Relaxed structures: Pnma LaFeO3(100) on Pnma YScO3(100)

1 cell of LaFeO3(100) on 1 of YScO3(100), with [001] along [001]; the film is strained by +0.9% and −2.1% in the plane and +0.4% along its normal. The learned potential PET-MAD placed the film on the substrate, for up to three pairs of terminations. DFT then relaxed up to 6 Å on each side of the interface, with the rest of the substrate held and the rest of the film rigid, and the same atoms of each slab alone.

The interface (14 Fe, 14 La, 84 O, 14 Sc and 14 Y atoms), relaxed in r2SCAN+rVV10:
140
Lattice="5.4169 0 0 0 7.8883 0 0 0 51.84" pbc="T T F"
O 3.432 0.138 6.789
O 3.432 3.809 6.788
O 0.574 1.974 7.236
Y 2.796 5.918 7.462
Sc 5.248 0.116 7.646
Sc 5.247 3.831 7.645
Y 2.654 1.975 7.8
O 4.911 5.918 7.799
O 1.573 4.487 8.745
O 1.574 7.346 8.744
O 4.4 0.506 9.393
O 4.399 3.435 9.392
O 1.989 1.973 10.067
Y 0.148 5.917 10.06
Sc 2.673 0.02 10.429
Sc 2.672 3.925 10.43
O 3.386 5.917 10.677
Y 5.303 1.973 10.82
O 1.044 4.484 11.575
O 1.046 7.349 11.575
O 3.734 0.532 12.186
O 3.734 3.413 12.186
Y 2.606 5.916 12.924
O 0.702 1.972 12.962
Sc 0 0 13.288
Sc 0 3.944 13.288
O 4.715 5.916 13.614
Y 2.811 1.972 13.652
O 1.683 4.476 14.389
O 1.683 7.357 14.389
O 4.392 0.532 15.043
O 4.392 3.413 15.043
O 2.006 1.972 15.819
Y 0.102 5.916 15.781
Sc 2.708 0 16.145
Sc 2.708 3.944 16.145
Y 5.314 1.972 16.509
O 3.41 5.916 16.471
O 1.025 4.476 17.247
O 1.025 7.357 17.247
O 3.734 0.532 17.901
O 3.734 3.413 17.901
Y 2.606 5.916 18.639
O 0.702 1.972 18.677
Sc 0 0 19.002
Sc 0 3.944 19.002
O 4.715 5.916 19.328
Y 2.811 1.972 19.366
O 1.683 4.476 20.104
O 1.683 7.357 20.104
O 4.391 0.532 20.741
O 4.392 3.411 20.742
O 2.008 1.971 21.532
Y 0.112 5.915 21.484
Sc 2.718 3.946 21.844
Sc 2.718 7.884 21.845
Y 5.307 1.97 22.203
O 3.418 5.915 22.193
O 1.051 4.481 22.942
O 1.05 7.351 22.94
O 3.758 0.556 23.557
O 3.757 3.386 23.558
O 0.685 1.969 24.428
Y 2.614 5.912 24.369
Sc 5.415 3.958 24.644
Sc 5.415 7.869 24.643
O 4.751 5.913 24.948
Y 2.821 1.97 25.061
O 1.687 4.377 25.791
O 1.686 7.448 25.791
O 4.309 0.436 26.337
O 4.309 3.502 26.337
O 2.298 1.968 27.346
La 0.088 5.912 27.309
Fe 2.745 3.96 27.466
Fe 2.745 7.864 27.466
O 3.146 5.912 27.678
La 5.386 1.968 27.784
O 1.169 4.207 28.659
O 1.169 7.617 28.659
O 3.865 0.309 29.116
O 3.865 3.626 29.116
La 2.693 5.912 30.103
O 0.381 1.968 30.289
Fe 0.017 3.951 30.294
O 5.084 5.912 30.347
Fe 0.018 7.873 30.293
La 2.765 1.968 30.493
O 1.579 4.233 31.47
O 1.58 7.59 31.469
O 4.29 0.249 31.907
O 4.287 3.688 31.907
La 0.055 5.912 32.901
O 2.373 1.968 33.002
Fe 2.726 3.94 33.081
Fe 2.726 7.885 33.08
O 3.079 5.912 33.158
La 5.398 1.968 33.259
O 1.164 4.193 34.253
O 1.163 7.632 34.254
O 3.871 0.249 34.692
O 3.874 3.687 34.69
La 2.689 5.912 35.684
O 0.37 1.968 35.786
Fe 0.017 3.94 35.865
O 5.082 5.912 35.941
Fe 0.018 7.884 35.863
La 2.763 1.968 36.042
O 1.58 4.193 37.037
O 1.58 7.632 37.037
O 4.29 0.249 37.474
O 4.287 3.688 37.474
La 0.055 5.912 38.468
O 2.373 1.968 38.569
Fe 2.726 3.94 38.647
Fe 2.726 7.885 38.647
O 3.079 5.912 38.725
La 5.398 1.968 38.826
O 1.164 4.193 39.82
O 1.163 7.632 39.82
O 3.892 0.275 40.224
O 3.894 3.659 40.223
La 2.691 5.912 41.203
O 0.313 1.968 41.434
Fe 5.409 3.955 41.423
O 5.092 5.912 41.45
Fe 5.409 7.87 41.422
La 2.798 1.967 41.605
O 1.589 4.19 42.468
O 1.587 7.63 42.469
O 4.259 0.222 43.077
O 4.258 3.715 43.08
O 2.557 1.965 44.105
Fe 2.594 4.021 44.075
La 0.086 5.914 44.07
Fe 2.592 7.806 44.076
O 3.099 5.914 44.229
La 0.158 1.969 44.353
O 1.042 4.028 45.14
O 1.038 7.794 45.141

The strained slab of Pnma LaFeO3(100) alone (14 Fe, 14 La and 42 O atoms), relaxed in r2SCAN+rVV10:
70
Lattice="5.4169 0 0 0 7.8883 0 0 0 32" pbc="T T F"
O 4.442 0.081 6.715
O 4.442 3.858 6.715
La 5.31 5.913 7.493
O 2.35 1.97 7.554
Fe 2.839 0.077 7.719
Fe 2.84 3.862 7.718
O 2.869 5.913 7.723
La 5.38 1.97 7.777
O 1.144 4.171 8.765
O 1.144 7.656 8.764
O 3.814 0.266 9.35
O 3.814 3.673 9.349
La 2.631 5.913 10.223
Fe 0.019 0.003 10.416
O 0.347 1.969 10.387
Fe 0.019 3.935 10.416
O 5.071 5.914 10.429
La 2.733 1.969 10.659
O 1.547 4.236 11.613
O 1.548 7.591 11.612
O 4.272 0.25 12.043
O 4.268 3.689 12.043
La 0.036 5.914 13.037
O 2.354 1.969 13.138
Fe 2.708 3.941 13.216
Fe 2.707 7.886 13.216
O 3.06 5.914 13.294
La 5.379 1.97 13.395
O 1.146 4.195 14.389
O 1.144 7.633 14.389
O 3.852 0.25 14.828
O 3.855 3.689 14.825
La 2.67 5.914 15.82
O 0.351 1.969 15.922
Fe 5.416 3.942 16
Fe 5.416 7.886 15.999
O 5.063 5.913 16.077
La 2.744 1.97 16.178
O 1.561 4.194 17.172
O 1.562 7.633 17.173
O 4.272 0.25 17.61
O 4.268 3.689 17.61
La 0.036 5.914 18.604
O 2.354 1.969 18.705
Fe 2.708 3.941 18.783
Fe 2.707 7.886 18.783
O 3.06 5.914 18.861
La 5.379 1.97 18.962
O 1.146 4.195 19.956
O 1.144 7.633 19.956
O 3.874 0.277 20.36
O 3.875 3.66 20.359
La 2.672 5.914 21.338
O 0.294 1.97 21.57
Fe 5.39 3.957 21.559
O 5.073 5.913 21.586
Fe 5.39 7.872 21.558
La 2.78 1.969 21.741
O 1.57 4.192 22.604
O 1.568 7.632 22.605
O 4.24 0.223 23.213
O 4.239 3.716 23.216
O 2.538 1.966 24.241
Fe 2.575 4.023 24.211
La 0.067 5.916 24.206
Fe 2.574 7.807 24.212
O 3.08 5.915 24.365
La 0.139 1.97 24.489
O 1.023 4.029 25.276
O 1.02 7.796 25.277

The interface (14 Fe, 14 La, 84 O, 14 Sc and 14 Y atoms), relaxed in r2SCAN+rVV10:
140
Lattice="5.4169 0 0 0 7.8883 0 0 0 51.84" pbc="T T F"
O 3.432 0.138 6.764
O 3.432 3.809 6.763
O 0.574 1.974 7.211
Y 2.796 5.918 7.437
Sc 5.248 0.116 7.621
Sc 5.247 3.831 7.62
Y 2.654 1.975 7.775
O 4.911 5.918 7.774
O 1.573 4.487 8.72
O 1.574 7.346 8.72
O 4.4 0.506 9.368
O 4.399 3.435 9.367
O 1.989 1.973 10.042
Y 0.148 5.917 10.035
Sc 2.673 0.02 10.404
Sc 2.672 3.925 10.405
O 3.386 5.917 10.652
Y 5.303 1.973 10.795
O 1.044 4.484 11.55
O 1.046 7.349 11.55
O 3.734 0.532 12.161
O 3.734 3.413 12.161
O 0.702 1.972 12.937
Y 2.606 5.916 12.899
Sc 0 0 13.263
Sc 0 3.944 13.263
Y 2.811 1.972 13.627
O 4.715 5.916 13.589
O 1.683 4.476 14.364
O 1.683 7.357 14.364
O 4.392 0.532 15.018
O 4.392 3.413 15.018
O 2.006 1.972 15.794
Y 0.102 5.916 15.756
Sc 2.708 0 16.12
Sc 2.708 3.944 16.12
O 3.41 5.916 16.446
Y 5.314 1.972 16.484
O 1.025 4.476 17.222
O 1.025 7.357 17.222
O 3.734 0.532 17.876
O 3.734 3.413 17.876
Y 2.606 5.916 18.614
O 0.702 1.972 18.652
Sc 0 0 18.978
Sc 0 3.944 18.978
Y 2.811 1.972 19.341
O 4.715 5.916 19.303
O 1.683 4.476 20.079
O 1.683 7.357 20.079
O 4.392 0.533 20.717
O 4.392 3.411 20.717
O 2.009 1.972 21.507
Y 0.112 5.916 21.459
Sc 2.719 3.947 21.82
Sc 2.718 7.885 21.82
Y 5.308 1.971 22.178
O 3.419 5.916 22.168
O 1.052 4.481 22.916
O 1.051 7.351 22.916
O 3.757 0.555 23.534
O 3.759 3.385 23.532
Y 2.615 5.917 24.345
O 0.687 1.971 24.404
Sc 0 3.96 24.619
Sc 5.416 7.871 24.619
O 4.752 5.915 24.923
Y 2.822 1.972 25.037
O 1.689 4.38 25.765
O 1.687 7.451 25.767
O 4.311 0.438 26.313
O 4.311 3.504 26.312
O 2.3 1.971 27.322
La 0.09 5.915 27.285
Fe 2.747 3.963 27.442
Fe 2.747 7.868 27.442
O 3.148 5.915 27.654
La 5.388 1.971 27.76
O 1.172 4.211 28.635
O 1.172 7.62 28.635
O 3.868 0.313 29.093
O 3.868 3.63 29.092
La 2.696 5.915 30.079
O 0.384 1.971 30.264
Fe 0.02 3.954 30.27
O 5.087 5.915 30.324
Fe 0.021 7.877 30.269
La 2.768 1.972 30.469
O 1.582 4.237 31.444
O 1.584 7.594 31.445
O 4.294 0.252 31.883
O 4.291 3.691 31.883
La 0.058 5.916 32.877
O 2.377 1.971 32.979
Fe 2.729 0 33.056
Fe 2.73 3.943 33.057
O 3.082 5.916 33.135
La 5.401 1.972 33.236
O 1.168 4.197 34.229
O 1.166 7.635 34.23
O 3.874 0.252 34.668
O 3.877 3.691 34.666
La 2.692 5.916 35.66
Fe 0.022 -0.001 35.839
O 0.374 1.971 35.762
Fe 0.021 3.944 35.841
O 5.085 5.915 35.918
La 2.767 1.972 36.019
O 1.584 4.196 37.013
O 1.584 7.635 37.013
O 4.291 3.691 37.45
O 4.294 0.252 37.45
La 0.058 5.916 38.444
O 2.377 1.971 38.545
Fe 2.729 0 38.623
Fe 2.73 3.943 38.623
O 3.082 5.916 38.702
La 5.401 1.972 38.802
O 1.168 4.197 39.796
O 1.166 7.635 39.797
O 3.932 3.649 40.073
O 3.873 0.281 40.226
La 2.677 5.854 41.294
O 0.287 1.975 41.395
Fe 5.407 3.99 41.357
O 5.082 5.967 41.434
Fe 0.002 7.883 41.355
La 2.747 1.993 41.505
O 1.576 7.709 42.437
O 3.983 3.768 42.573
O 1.31 4.195 42.782
O 4.202 0.239 43.154
Fe 3.028 4.007 44.148
La 0.038 5.984 44.084
Fe 2.536 7.875 44.078
La 0.098 2.08 44.162
O 2.51 2.152 44.185
O 2.883 5.919 44.155
O 1.002 7.881 45.109
O 4.648 3.984 45.164

The strained slab of Pnma LaFeO3(100) alone (14 Fe, 14 La and 42 O atoms), relaxed in r2SCAN+rVV10:
70
Lattice="5.4169 0 0 0 7.8883 0 0 0 32" pbc="T T F"
O 4.447 0.084 6.691
O 4.448 3.861 6.691
O 2.356 1.973 7.53
La 5.315 5.917 7.47
Fe 2.845 0.08 7.695
Fe 2.845 3.865 7.695
O 2.875 5.916 7.7
La 5.385 1.973 7.753
O 1.149 4.174 8.741
O 1.15 7.659 8.741
O 3.82 0.27 9.326
O 3.82 3.675 9.326
La 2.636 5.916 10.2
Fe 0.025 0.007 10.392
O 0.353 1.973 10.363
Fe 0.024 3.939 10.393
O 5.075 5.917 10.405
La 2.738 1.973 10.635
O 1.552 4.24 11.589
O 1.553 7.594 11.589
O 4.277 0.253 12.02
O 4.273 3.693 12.019
La 0.041 5.917 13.013
O 2.36 1.972 13.115
Fe 2.712 0.001 13.192
Fe 2.713 3.945 13.193
O 3.065 5.917 13.271
La 5.384 1.973 13.372
O 1.151 4.198 14.366
O 1.149 7.636 14.366
O 3.857 0.254 14.804
O 3.86 3.692 14.802
La 2.675 5.917 15.797
O 0.357 1.973 15.898
Fe 0.004 0.001 15.975
Fe 0.004 3.945 15.977
O 5.068 5.917 16.054
La 2.75 1.973 16.155
O 1.567 4.197 17.149
O 1.567 7.637 17.15
O 4.277 0.253 17.587
O 4.273 3.693 17.586
La 0.041 5.917 18.58
O 2.36 1.972 18.682
Fe 2.712 0.001 18.759
Fe 2.713 3.945 18.76
O 3.065 5.917 18.838
La 5.384 1.973 18.939
O 1.151 4.198 19.932
O 1.149 7.636 19.933
O 3.915 3.65 20.209
O 3.856 0.282 20.362
La 2.66 5.855 21.43
O 0.27 1.976 21.531
Fe 5.39 3.991 21.493
Fe 5.402 7.884 21.492
La 2.73 1.994 21.641
O 5.064 5.968 21.57
O 1.559 7.71 22.574
O 3.966 3.77 22.709
O 1.292 4.196 22.919
O 4.185 0.24 23.29
La 0.021 5.986 24.22
Fe 2.519 7.876 24.214
La 0.081 2.082 24.298
O 2.493 2.153 24.321
Fe 3.011 4.008 24.285
O 2.865 5.92 24.292
O 0.984 7.882 25.245
O 4.631 3.985 25.3
